Relaxed point defects in Sn3S4 (C2/m)

Each is one defect in a periodic cell, named by the atoms that it adds and removes. Nearby atoms may have rearranged, and its site needn't be the most stable one. Unless it was free, the lattice is the bulk crystal's, which may come from another functional.

One interstitial Ga atom (GaS32Sn24, charge +3), loosely relaxed in r2SCAN+rVV10:
57
Lattice="2.3287 7.5315 -5.846 2.3287 -7.5315 -5.846 -12.6977 0 -6.7256" pbc="T T T"
Sn -4.679 0.028 -16.514
Sn -6.217 -1.949 -14.143
Sn -6.123 1.828 -13.981
S -3.422 0.043 -13.797
S -7.974 -3.767 -13.579
S -7.762 -0.062 -13.299
S -7.771 3.765 -13.34
Sn -10.324 0.015 -12.583
Sn -10.311 3.766 -12.551
Sn -2.798 -1.814 -12.241
Sn -2.798 1.804 -12.089
S -5.362 1.875 -11.397
S -5.362 5.655 -11.398
S -5.37 -5.542 -11.322
S -5.368 -1.99 -11.323
S -9.833 -5.574 -10.963
Sn -7.732 -3.767 -11.006
S -9.832 -1.958 -10.963
S 2.137 0.012 -10.853
S -9.681 1.86 -10.925
S -9.681 5.671 -10.925
Sn -7.031 3.765 -10.777
Sn -7.007 -0.03 -10.669
S -2.303 3.766 -10.568
S -2.259 -0.057 -10.492
S -2.468 -3.766 -10.392
Sn 0.36 1.839 -10.277
Sn 0.505 -1.883 -10.234
Ga -4.687 -3.766 -9.952
Sn -8.545 1.948 -8.297
Sn -8.453 -1.83 -8.136
S -5.738 -3.766 -7.96
S -5.75 -0.044 -7.951
S -5.679 3.766 -7.896
Sn -0.993 -3.765 -7.683
Sn -0.901 0.016 -7.618
Sn -0.859 3.766 -7.633
S 1.677 -5.697 -7.473
S 1.677 -1.835 -7.474
S -10.091 0.061 -7.453
S 1.786 1.888 -7.439
S 1.786 5.643 -7.439
S -2.631 -5.674 -7.069
S -2.632 -1.857 -7.07
S -2.588 1.921 -7.012
S -2.588 5.61 -7.013
Sn -12.652 -0.016 -6.737
Sn -5.126 1.813 -6.395
Sn -5.127 -1.804 -6.242
Sn 2.06 -3.766 -5.9
S -0.317 -3.766 -5.02
S -0.192 -0.012 -5.007
S -0.135 3.766 -5.042
S -4.588 0.056 -4.646
Sn -1.97 -1.838 -4.432
Sn -1.823 1.883 -4.387
Sn -3.23 -0.016 -1.772

One interstitial Ga atom (GaS32Sn24, charge +1), relaxed in r2SCAN+rVV10:
57
Lattice="2.3287 7.5315 -5.846 2.3287 -7.5315 -5.846 -12.6977 0 -6.7256" pbc="T T T"
S -7.793 1.597 -16.606
Sn -4.743 0.016 -16.515
Sn -6.085 -1.859 -13.956
Sn -6.011 1.916 -13.961
S -3.459 -0.014 -13.755
S -7.757 0.079 -13.367
S -7.747 -3.749 -13.332
S -7.78 3.774 -13.35
Sn -10.315 3.799 -12.565
Sn -2.872 1.89 -12.183
Sn -2.833 -1.908 -12.121
S -5.371 -5.639 -11.322
S -5.406 -1.829 -11.328
S -5.366 1.914 -11.34
S -5.401 5.682 -11.322
S -9.806 5.678 -10.974
S 2.039 -0.004 -10.859
S -9.811 1.966 -10.91
S -9.716 -1.725 -10.796
Sn -7.048 -3.722 -10.714
Sn -7.059 3.794 -10.735
Sn -7.079 0.058 -10.613
S -2.247 -3.779 -10.474
S -2.229 0.005 -10.54
S -2.245 3.754 -10.546
Sn 0.209 1.88 -10.377
Sn 0.396 -1.938 -10.269
Ga 3.312 0.383 -8.669
Sn -8.494 -1.825 -8.13
Sn -8.356 1.979 -8.088
S -5.793 -3.738 -7.941
S -5.747 0.018 -7.915
S -5.78 3.753 -7.888
Sn -1.01 -0.026 -7.793
Sn -0.974 -3.791 -7.667
S 2.192 -1.501 -7.697
Sn -1.005 3.757 -7.711
S 1.604 -5.87 -7.573
S 1.834 1.833 -7.488
S 1.729 5.549 -7.527
S -10.103 0.101 -7.448
S -2.635 -5.697 -7.154
S -2.678 -1.889 -7.101
S -2.644 1.854 -7.081
S -2.626 5.646 -7.045
Sn -12.622 -0.082 -6.898
Sn -5.195 -1.869 -6.314
Sn -5.174 1.882 -6.249
Sn 2.295 -3.712 -5.874
Sn 2.222 0.025 -5.604
S -0.289 -0.088 -5.157
S -0.2 3.723 -5.129
S -0.357 -3.81 -5.036
S -4.622 -0.011 -4.657
Sn -2.025 -1.964 -4.464
Sn -1.864 1.857 -4.449
Sn -3.195 -0.027 -1.934

One interstitial Ga atom (GaS32Sn24, charge -1), relaxed in r2SCAN+rVV10:
57
Lattice="2.3287 7.5315 -5.846 2.3287 -7.5315 -5.846 -12.6977 0 -6.7256" pbc="T T T"
S -7.761 -1.667 -16.629
S -7.762 1.688 -16.629
Sn -4.774 0.009 -16.498
Ga -9.202 0.006 -15.497
Sn -6.012 -1.906 -13.976
Sn -6.014 1.924 -13.977
S -3.456 0.01 -13.737
S -7.733 -3.774 -13.351
S -7.709 0.009 -13.376
S -7.732 3.793 -13.351
Sn -2.859 -1.905 -12.131
Sn -2.859 1.925 -12.131
S -5.382 -5.672 -11.323
S -5.394 -1.834 -11.342
S -5.394 1.855 -11.342
S -5.382 5.69 -11.324
S 1.998 0.01 -10.893
S -9.683 -1.748 -10.818
S -9.684 1.767 -10.818
Sn -7.011 -3.74 -10.743
Sn -7.304 0.01 -10.677
Sn -7.013 3.758 -10.743
S -2.264 -3.786 -10.491
S -2.257 0.01 -10.525
S -2.265 3.807 -10.49
Sn 0.306 -1.905 -10.283
Sn 0.308 1.925 -10.282
Sn -8.406 -1.889 -8.139
Sn -8.407 1.909 -8.138
S -5.78 -3.724 -7.927
S -5.703 0.01 -7.92
S -5.78 3.745 -7.927
Sn -0.961 0.01 -7.774
Sn -1.027 -3.771 -7.673
Sn -1.028 3.792 -7.673
S 1.64 -5.76 -7.608
S 2.055 -1.67 -7.643
S 2.055 1.689 -7.642
S 1.639 5.78 -7.607
S -10.091 0.009 -7.422
S -2.649 -5.673 -7.074
S -2.667 -1.843 -7.094
S -2.667 1.864 -7.094
S -2.65 5.694 -7.074
Sn -12.617 0.01 -6.902
Sn -5.189 -1.847 -6.284
Sn -5.189 1.868 -6.284
Sn 2.329 3.774 -5.851
Sn 2.33 -3.758 -5.848
Sn 2.235 0.009 -5.68
S -0.285 0.011 -5.156
S -0.307 -3.737 -5.067
S -0.307 3.756 -5.067
S -4.671 0.01 -4.648
Sn -1.964 -1.888 -4.432
Sn -1.965 1.91 -4.432
Sn -3.086 0.01 -1.901

One interstitial Ga atom (GaS32Sn24, atomic moments summing to 0.7 μB), relaxed in r2SCAN+rVV10:
57
Lattice="2.3287 7.5315 -5.846 2.3287 -7.5315 -5.846 -12.6977 0 -6.7256" pbc="T T T"
S -7.734 -1.657 -16.65
S -7.734 1.679 -16.649
Sn -4.751 0.01 -16.496
Ga -9.202 0.01 -15.498
Sn -6.019 -1.914 -13.963
Sn -6.02 1.933 -13.962
S -3.487 0.01 -13.736
S -7.713 0.01 -13.4
S -7.763 -3.778 -13.336
S -7.764 3.797 -13.334
Sn -2.857 -1.901 -12.131
Sn -2.856 1.92 -12.131
S -5.374 -5.668 -11.322
S -5.394 -1.841 -11.332
S -5.393 1.86 -11.332
S -5.374 5.687 -11.321
S 2.001 0.011 -10.871
S -9.687 -1.779 -10.841
S -9.688 1.802 -10.844
Sn -7.014 -3.748 -10.722
Sn -7.241 0.01 -10.694
Sn -7.014 3.767 -10.721
S -2.271 -3.777 -10.488
S -2.225 0.009 -10.528
S -2.272 3.796 -10.487
Sn 0.308 -1.913 -10.299
Sn 0.308 1.934 -10.299
Sn -8.416 -1.9 -8.123
Sn -8.416 1.919 -8.124
S -5.777 -3.733 -7.927
S -5.779 0.009 -7.899
S -5.776 3.752 -7.927
Sn -0.979 0.011 -7.777
Sn -1.026 -3.763 -7.697
Sn -1.027 3.783 -7.696
S 1.634 -5.726 -7.576
S 2.032 -1.656 -7.626
S 2.03 1.679 -7.623
S 1.634 5.743 -7.573
S -10.085 0.01 -7.428
S -2.645 -5.669 -7.087
S -2.67 -1.847 -7.097
S -2.67 1.868 -7.097
S -2.646 5.689 -7.086
Sn -12.599 0.011 -6.911
Sn -5.185 -1.866 -6.283
Sn -5.185 1.884 -6.283
Sn 2.327 -3.752 -5.849
Sn 2.327 3.771 -5.85
Sn 2.22 0.009 -5.668
S -0.291 0.009 -5.151
S -0.279 -3.734 -5.085
S -0.278 3.754 -5.085
S -4.594 0.009 -4.664
Sn -1.956 -1.9 -4.448
Sn -1.956 1.92 -4.448
Sn -3.141 0.01 -1.882

One interstitial Ga atom (GaS32Sn24, charge +2, atomic moments summing to 0.7 μB), relaxed in r2SCAN+rVV10:
57
Lattice="2.3287 7.5315 -5.846 2.3287 -7.5315 -5.846 -12.6977 0 -6.7256" pbc="T T T"
S -7.755 1.642 -16.619
Sn -4.744 0.007 -16.517
Sn -6.125 -1.879 -13.958
Sn -6.025 1.898 -13.951
S -3.468 -0.009 -13.755
S -7.799 0.055 -13.394
S -7.797 -3.77 -13.294
S -7.783 3.763 -13.34
Sn -10.311 3.803 -12.568
Sn -2.875 1.88 -12.157
Sn -2.847 -1.888 -12.136
S -5.377 -5.639 -11.314
S -5.423 -1.843 -11.333
S -5.386 1.897 -11.327
S -5.404 5.667 -11.323
S -9.82 5.689 -10.966
S -9.809 1.944 -10.92
S -9.746 -1.833 -10.848
S 2.104 -0.002 -10.83
Sn -7.054 -3.736 -10.679
Sn -7.078 3.781 -10.717
Sn -7.047 0.04 -10.585
S -2.237 -3.752 -10.502
S -2.21 0.003 -10.536
S -2.241 3.756 -10.539
Sn 0.282 1.89 -10.387
Sn 0.413 -1.922 -10.296
Ga 3.34 0.364 -8.662
Sn -8.473 -1.858 -8.102
Sn -8.393 1.955 -8.064
S -5.795 -3.759 -7.921
S -5.8 0.016 -7.898
S -5.776 3.769 -7.899
Sn -1.006 -0.018 -7.781
Sn -0.969 -3.775 -7.72
Sn -0.976 3.759 -7.733
S 2.096 -1.566 -7.617
S 1.681 -5.727 -7.513
S -10.105 0.062 -7.459
S 1.842 1.804 -7.505
S 1.748 5.583 -7.519
S -2.628 -5.675 -7.15
S -2.678 -1.891 -7.109
S -2.647 1.872 -7.079
S -2.606 5.654 -7.071
Sn -12.626 -0.054 -6.883
Sn -5.2 -1.885 -6.304
Sn -5.181 1.906 -6.267
Sn 2.31 -3.739 -5.866
Sn 2.203 0.007 -5.6
S -0.288 -3.775 -5.092
S -0.299 -0.048 -5.124
S -0.196 3.734 -5.14
S -4.578 0.001 -4.67
Sn -1.996 -1.95 -4.495
Sn -1.895 1.898 -4.478
Sn -3.282 -0.014 -1.999
